Relaxed crystal structures

ThFe3Hg2 (P6/mmm), relaxed in r2SCAN:
{"group": "P6/mmm", "cell": {"a": 5.447, "c": 4.417}, "sites": [["Th", "1a", 0, 0, 0], ["Hg", "2c", "1/3", "2/3", 0], ["Fe", "3g", 0.5, 0, 0.5]]}

Fe2Ag3B (P-3m1), relaxed in r2SCAN:
{"group": "P-3m1", "cell": {"a": 2.904, "c": 11.317}, "sites": [["B", "1a", 0, 0, 0], ["Fe", "2d", "1/3", "2/3", 0.0941], ["Ag", "2d", "1/3", "2/3", 0.7096], ["Ag", "1b", 0, 0, 0.5]]}

Fe2Ag3B (P21/m), relaxed in r2SCAN:
{"group": "P2_1/m", "cell": {"a": 4.42, "b": 2.87, "c": 13.169, "beta": 105.12}, "sites": [["B", "2e", 0.1007, 0.25, 0.9847], ["Fe", "2e", 0.964, 0.25, 0.1321], ["Fe", "2e", 0.5631, 0.25, 0.9309], ["Ag", "2e", 0.5627, 0.25, 0.2563], ["Ag", "2e", 0.8829, 0.25, 0.6727], ["Ag", "2e", 0.2782, 0.25, 0.5364]]}

Fe7Cu2 (Fmmm), relaxed in r2SCAN:
{"group": "Fmmm", "cell": {"a": 2.899, "b": 4.002, "c": 36.353}, "sites": [["Fe", "4a", 0, 0, 0], ["Fe", "8i", 0, 0, 0.4445], ["Fe", "8i", 0, 0, 0.1111], ["Fe", "8i", 0, 0, 0.3337], ["Cu", "8i", 0, 0, 0.2224]]}

Fe2Pt6Be (Fm-3m), relaxed in r2SCAN:
{"group": "Fm-3m", "cell": {"a": 8.041}, "sites": [["Be", "4a", 0, 0, 0], ["Fe", "8c", 0.25, 0.25, 0.25], ["Pt", "24e", 0.2606, 0, 0]]}

Fe2Au3B (P21/m), relaxed in r2SCAN:
{"group": "P2_1/m", "cell": {"a": 4.471, "b": 2.915, "c": 13.05, "beta": 105.5}, "sites": [["B", "2e", 0.0984, 0.25, 0.9856], ["Fe", "2e", 0.9638, 0.25, 0.1343], ["Fe", "2e", 0.5651, 0.25, 0.9322], ["Au", "2e", 0.5572, 0.25, 0.2502], ["Au", "2e", 0.886, 0.25, 0.6769], ["Au", "2e", 0.2777, 0.25, 0.5358]]}

Fe3Pt5Si (P4/mmm), relaxed in r2SCAN:
{"group": "P4/mmm", "cell": {"a": 3.896, "c": 17.166}, "sites": [["Fe", "1a", 0, 0, 0], ["Fe", "1c", 0.5, 0.5, 0], ["Pt", "4i", 0, 0.5, 0.1087], ["Si", "2g", 0, 0, 0.1963], ["Pt", "4i", 0, 0.5, 0.2834], ["Fe", "2g", 0, 0, 0.3941], ["Fe", "2h", 0.5, 0.5, 0.3907], ["Pt", "2e", 0, 0.5, 0.5]]}

Fe3Ni5Si (P4/mmm), relaxed in r2SCAN:
{"group": "P4/mmm", "cell": {"a": 3.579, "c": 16.171}, "sites": [["Fe", "1a", 0, 0, 0], ["Fe", "1c", 0.5, 0.5, 0], ["Ni", "4i", 0, 0.5, 0.1096], ["Si", "2g", 0, 0, 0.1957], ["Ni", "4i", 0, 0.5, 0.2814], ["Fe", "2g", 0, 0, 0.3924], ["Fe", "2h", 0.5, 0.5, 0.391], ["Ni", "2e", 0, 0.5, 0.5]]}
